Relaxed structures: P6322 BaAl2O4(0001) on P63/mmc MoTe2(0001)

3 cells of BaAl2O4(0001) on 7 of MoTe2(0001), with [10-10] along [5-4-10]; the film is strained by +4.5% and +4.5% in the plane and −1.9% along its normal. The learned potential PET-MAD placed the film on the substrate, for up to three pairs of terminations. DFT then relaxed up to 6 Å on each side of the interface, with the rest of the substrate held and the rest of the film rigid, and the same atoms of each slab alone.

The strained slab of P6322 BaAl2O4(0001) alone (30 Al, 15 Ba and 60 O atoms), relaxed in r2SCAN+rVV10:
105
Lattice="-1.7729 9.2123 0 -7.0916 -6.1415 0 0 0 33.6" pbc="T T F"
Al -8.198 -0.012 6.899
Al -2.88 1.011 6.901
Al -6.426 5.106 6.908
O -3.23 -0.638 7.021
O -6.595 0.506 7.048
O -1.277 1.53 7.046
O -6.774 3.457 7.023
O -1.455 4.481 7.022
O -5.904 -2.989 7.135
O -4.131 2.127 7.132
O -4.823 5.624 7.059
O -2.359 7.245 7.124
Al -7.625 -3.081 7.469
Al -5.852 2.038 7.468
Al -4.078 7.157 7.468
O -2.369 -2.026 9.201
Ba -5.253 -1.024 9.166
O -5.925 2.055 9.2
Ba -8.805 3.06 9.175
O -0.612 3.081 9.201
Ba -3.476 4.086 9.169
Al -7.661 -3.061 10.927
Al -5.888 2.057 10.927
Al -4.115 7.175 10.928
O -6.417 -4.249 11.375
O -3.994 -2.518 11.376
O -7.252 -1.388 11.369
O -1.934 -0.365 11.369
O -4.644 0.869 11.375
O -7.54 1.576 11.376
O -2.221 2.6 11.376
O -5.479 3.729 11.369
O -2.871 5.987 11.375
Al -8.251 0.01 11.82
Al -2.932 1.033 11.82
Al -6.478 5.128 11.82
Ba -5.296 -1.013 13.547
O -8.25 0.006 13.548
O -2.931 1.03 13.548
Ba -8.842 3.082 13.547
Ba -3.524 4.105 13.547
O -6.477 5.124 13.548
Al -8.251 0.011 15.276
Al -2.932 1.034 15.276
Al -6.478 5.129 15.276
O -5.948 -2.894 15.722
O -3.34 -0.636 15.726
O -6.599 0.493 15.721
O -1.28 1.517 15.721
O -4.176 2.224 15.722
O -6.886 3.459 15.726
O -1.567 4.482 15.726
O -4.826 5.611 15.721
O -2.403 7.342 15.722
Al -7.66 -3.06 16.169
Al -5.887 2.058 16.169
Al -4.114 7.175 16.169
O -7.661 -3.064 17.897
Ba -5.296 -1.013 17.897
O -5.888 2.054 17.897
Ba -8.842 3.081 17.897
Ba -3.523 4.104 17.897
O -4.115 7.172 17.897
Al -7.661 -3.061 19.625
Al -5.888 2.057 19.625
Al -4.115 7.175 19.625
O -6.417 -4.249 20.073
O -3.994 -2.518 20.074
O -7.252 -1.388 20.067
O -1.934 -0.365 20.067
O -4.644 0.869 20.073
O -7.54 1.576 20.074
O -2.221 2.6 20.074
O -5.479 3.729 20.067
O -2.871 5.987 20.073
Al -8.251 0.01 20.518
Al -2.932 1.033 20.518
Al -6.478 5.128 20.518
Ba -5.297 -1.009 22.233
O -8.246 0.002 22.249
O -2.927 1.026 22.249
Ba -8.842 3.086 22.233
Ba -3.524 4.109 22.233
O -6.473 5.12 22.249
Al -8.25 0.013 23.982
Al -2.932 1.036 23.982
Al -6.478 5.131 23.982
O -5.95 -2.887 24.427
O -3.345 -0.637 24.439
O -6.595 0.495 24.435
O -1.276 1.519 24.435
O -4.177 2.231 24.427
O -6.891 3.457 24.439
O -1.572 4.481 24.439
O -4.822 5.613 24.435
O -2.404 7.349 24.427
Al -7.658 -3.056 25.002
Al -5.885 2.061 25.002
Al -4.112 7.18 25.002
Ba -5.296 -1.016 26.386
Ba -8.841 3.079 26.386
Ba -3.523 4.102 26.386
O -7.65 -3.054 26.723
O -5.877 2.063 26.723
O -4.104 7.181 26.723

The interface (30 Al, 15 Ba, 28 Mo, 60 O and 56 Te atoms), relaxed in r2SCAN+rVV10:
189
Lattice="-1.7729 9.2123 0 -7.0916 -6.1415 0 0 0 61.44" pbc="T T F"
Te -7.097 -2.047 6.885
Te -3.551 -2.047 6.885
Te -5.324 1.024 6.885
Te -1.778 1.024 6.885
Te -7.097 4.094 6.885
Te -3.551 4.094 6.885
Te -1.778 7.165 6.885
Mo -7.099 -4.094 8.674
Mo -5.326 -1.023 8.674
Mo -1.78 -1.023 8.674
Mo -7.099 2.048 8.674
Mo -3.553 2.048 8.674
Mo -5.326 5.119 8.674
Mo -1.78 5.119 8.674
Te -7.098 -2.047 10.468
Te -3.552 -2.047 10.468
Te -5.325 1.023 10.468
Te -1.779 1.023 10.468
Te -7.098 4.094 10.468
Te -3.552 4.094 10.468
Te -1.779 7.165 10.468
Te -7.092 -4.094 13.946
Te -5.319 -1.024 13.946
Te -1.773 -1.024 13.946
Te -7.092 2.047 13.946
Te -3.546 2.047 13.946
Te -5.319 5.118 13.946
Te -1.773 5.118 13.946
Mo -7.092 -2.047 15.741
Mo -3.546 -2.047 15.741
Mo -5.319 1.024 15.741
Mo -1.773 1.024 15.741
Mo -7.092 4.094 15.741
Mo -3.546 4.094 15.741
Mo -1.773 7.165 15.741
Te -7.092 -4.094 17.537
Te -5.319 -1.024 17.537
Te -1.773 -1.024 17.537
Te -7.092 2.047 17.537
Te -3.546 2.047 17.537
Te -5.319 5.118 17.537
Te -1.773 5.118 17.537
Te -7.092 -2.047 21.066
Te -3.546 -2.047 21.066
Te -5.319 1.024 21.066
Te -1.773 1.024 21.066
Te -7.092 4.094 21.066
Te -3.546 4.094 21.066
Te -1.773 7.165 21.066
Mo -7.092 -4.094 22.861
Mo -5.319 -1.024 22.861
Mo -1.773 -1.024 22.861
Mo -7.092 2.047 22.861
Mo -3.546 2.047 22.861
Mo -5.319 5.118 22.861
Mo -1.773 5.118 22.861
Te -7.092 -2.047 24.656
Te -3.546 -2.047 24.656
Te -5.319 1.024 24.656
Te -1.773 1.024 24.656
Te -7.092 4.094 24.656
Te -3.546 4.094 24.656
Te -1.773 7.165 24.656
Te -7.088 -4.088 28.147
Te -5.322 -1.023 28.12
Te -1.769 -1.01 28.143
Te -7.09 2.062 28.122
Te -3.535 2.05 28.122
Te -5.323 5.122 28.144
Te -1.763 5.119 28.144
Mo -7.07 -2.045 29.94
Mo -3.561 -2.03 29.926
Mo -5.317 1.027 29.9
Mo -1.776 1.043 29.939
Mo -7.099 4.088 29.94
Mo -3.546 4.079 29.926
Mo -1.752 7.179 29.925
Te -7.089 -4.088 31.748
Te -5.308 -0.993 31.738
Te -1.765 -1.029 31.693
Te -7.071 2.035 31.734
Te -3.569 2.046 31.732
Te -5.307 5.135 31.695
Te -1.781 5.126 31.69
O -5.212 -2.406 34.786
O -8.439 2.623 34.795
O -2.433 2.873 34.824
Ba -7.658 -1.381 35.073
Ba -2.165 0.256 35.056
Ba -6.334 4.208 35.053
Al -4.815 -2.086 36.46
Al -8.369 2.101 36.463
Al -2.959 3.073 36.483
O -3.987 4.481 36.849
O -3.092 -1.907 36.872
O -1.98 6.653 36.854
O -5.75 -0.651 36.975
O -3.749 1.551 36.983
O -6.661 2.186 36.99
O -5.492 -3.619 37.161
O -0.51 0.368 37.173
O -1.316 3.272 37.233
Al -5.386 1.028 37.443
Al -3.609 6.142 37.377
Al -7.159 -4.093 37.559
O -3.595 6.144 39.148
O -7.095 -4.136 39.248
Ba -7.737 -1.002 39.211
Ba -2.433 -0.011 39.202
O -5.386 1.011 39.186
Ba -6.009 4.089 39.211
Al -7.15 -4.101 40.927
Al -5.377 1.017 40.927
Al -3.604 6.135 40.927
O -6.438 -2.535 41.376
O -4.379 -0.384 41.375
O -7.091 0.851 41.369
O -1.772 1.875 41.369
O -4.665 2.583 41.376
O -7.925 3.71 41.375
O -2.606 4.734 41.375
O -5.318 5.969 41.369
O -2.893 7.701 41.376
Al -4.786 -2.055 41.82
Al -8.332 2.039 41.82
Al -3.014 3.063 41.82
O -4.783 -2.057 43.548
Ba -7.742 -1.031 43.547
Ba -2.424 -0.007 43.547
O -8.329 2.038 43.548
O -3.01 3.061 43.548
Ba -5.969 4.087 43.547
Al -4.787 -2.055 45.276
Al -8.333 2.039 45.276
Al -3.014 3.063 45.276
O -5.501 -3.621 45.721
O -3.076 -1.89 45.726
O -5.787 -0.654 45.722
O -0.468 0.369 45.722
O -3.728 1.497 45.721
O -6.622 2.204 45.726
O -1.303 3.228 45.726
O -4.014 4.464 45.722
O -1.955 6.615 45.721
Al -7.151 -4.102 46.169
Al -5.378 1.016 46.169
Al -3.605 6.134 46.169
O -7.147 -4.102 47.897
Ba -7.742 -1.031 47.897
Ba -2.423 -0.008 47.897
O -5.374 1.016 47.897
Ba -5.969 4.087 47.897
O -3.601 6.134 47.897
Al -7.15 -4.101 49.626
Al -5.377 1.017 49.626
Al -3.604 6.135 49.626
O -6.438 -2.535 50.074
O -4.379 -0.384 50.074
O -7.091 0.851 50.068
O -1.772 1.875 50.068
O -4.665 2.583 50.074
O -7.925 3.71 50.074
O -2.606 4.734 50.074
O -5.318 5.969 50.068
O -2.893 7.701 50.074
Al -4.786 -2.055 50.519
Al -8.332 2.039 50.519
Al -3.014 3.063 50.519
O -4.783 -2.063 52.246
O -8.329 2.032 52.246
O -3.01 3.055 52.246
Ba -7.74 -1.029 52.29
Ba -2.421 -0.005 52.29
Ba -5.967 4.089 52.29
Al -4.784 -2.054 53.982
Al -8.33 2.04 53.982
Al -3.011 3.064 53.982
O -5.549 -3.576 54.39
O -3.083 -1.95 54.385
O -5.723 -0.629 54.378
O -0.405 0.394 54.378
O -3.776 1.542 54.39
O -6.629 2.144 54.385
O -1.31 3.168 54.385
O -3.95 4.489 54.378
O -2.004 6.66 54.39
Al -7.15 -4.1 54.566
Al -5.377 1.018 54.566
Al -3.604 6.136 54.566

The strained slab of P6322 BaAl2O4(0001) alone (30 Al, 15 Ba and 60 O atoms), relaxed in r2SCAN+rVV10:
105
Lattice="-1.7729 9.2123 0 -7.0916 -6.1415 0 0 0 33.6" pbc="T T F"
O -5.268 -2.405 6.92
O -8.401 2.659 6.926
O -2.422 2.823 6.941
Ba -7.67 -1.411 7.168
Ba -2.119 0.254 7.155
Ba -6.341 4.237 7.16
Al -4.832 -2.086 8.585
Al -8.352 2.113 8.588
Al -2.95 3.055 8.595
O -3.964 4.477 8.943
O -3.1 -1.923 8.971
O -1.983 6.669 8.957
O -5.765 -0.651 9.101
O -3.739 1.536 9.107
O -6.648 2.199 9.12
O -5.482 -3.631 9.29
O -0.514 0.369 9.295
O -1.302 3.276 9.334
Al -3.606 6.14 9.489
Al -5.382 1.026 9.568
Al -7.155 -4.094 9.68
Ba -7.735 -1.014 11.338
Ba -2.437 -0.007 11.328
O -5.378 1.008 11.309
Ba -6.002 4.084 11.341
O -3.597 6.135 11.263
O -7.111 -4.125 11.369
Al -7.151 -4.105 13.049
Al -5.378 1.013 13.049
Al -3.605 6.131 13.049
O -6.439 -2.539 13.498
O -4.38 -0.388 13.497
O -7.092 0.848 13.491
O -1.773 1.871 13.491
O -4.666 2.579 13.498
O -7.925 3.707 13.497
O -2.607 4.73 13.497
O -5.319 5.966 13.491
O -2.894 7.697 13.498
Al -4.787 -2.058 13.942
Al -8.333 2.036 13.942
Al -3.014 3.059 13.942
O -4.784 -2.06 15.67
Ba -7.743 -1.034 15.669
Ba -2.424 -0.011 15.669
O -8.33 2.034 15.67
O -3.011 3.058 15.67
Ba -5.97 4.084 15.669
Al -4.788 -2.059 17.398
Al -8.334 2.035 17.398
Al -3.015 3.059 17.398
O -5.501 -3.625 17.843
O -3.077 -1.894 17.848
O -5.788 -0.658 17.844
O -0.469 0.366 17.844
O -3.729 1.493 17.843
O -6.623 2.201 17.848
O -1.304 3.224 17.848
O -4.015 4.46 17.844
O -1.956 6.611 17.843
Al -7.152 -4.106 18.291
Al -5.379 1.012 18.291
Al -3.606 6.13 18.291
O -7.148 -4.105 20.019
Ba -7.742 -1.035 20.019
Ba -2.424 -0.011 20.019
O -5.375 1.013 20.019
Ba -5.97 4.083 20.019
O -3.602 6.131 20.019
Al -7.151 -4.105 21.747
Al -5.378 1.013 21.747
Al -3.605 6.131 21.747
O -6.439 -2.539 22.196
O -4.38 -0.388 22.196
O -7.092 0.848 22.19
O -1.773 1.871 22.19
O -4.666 2.579 22.196
O -7.925 3.707 22.196
O -2.607 4.73 22.196
O -5.319 5.966 22.19
O -2.894 7.697 22.196
Al -4.787 -2.058 22.64
Al -8.333 2.036 22.64
Al -3.014 3.059 22.64
O -4.784 -2.066 24.368
Ba -7.741 -1.032 24.411
Ba -2.422 -0.009 24.411
O -8.33 2.028 24.368
O -3.011 3.052 24.368
Ba -5.968 4.086 24.411
Al -4.785 -2.058 26.104
Al -8.331 2.037 26.104
Al -3.012 3.06 26.104
O -5.55 -3.579 26.512
O -3.084 -1.954 26.506
O -5.724 -0.633 26.499
O -0.406 0.391 26.499
O -3.777 1.539 26.512
O -6.63 2.141 26.506
O -1.311 3.164 26.506
O -3.951 4.485 26.499
O -2.004 6.657 26.512
Al -7.151 -4.104 26.688
Al -5.378 1.014 26.688
Al -3.605 6.132 26.688
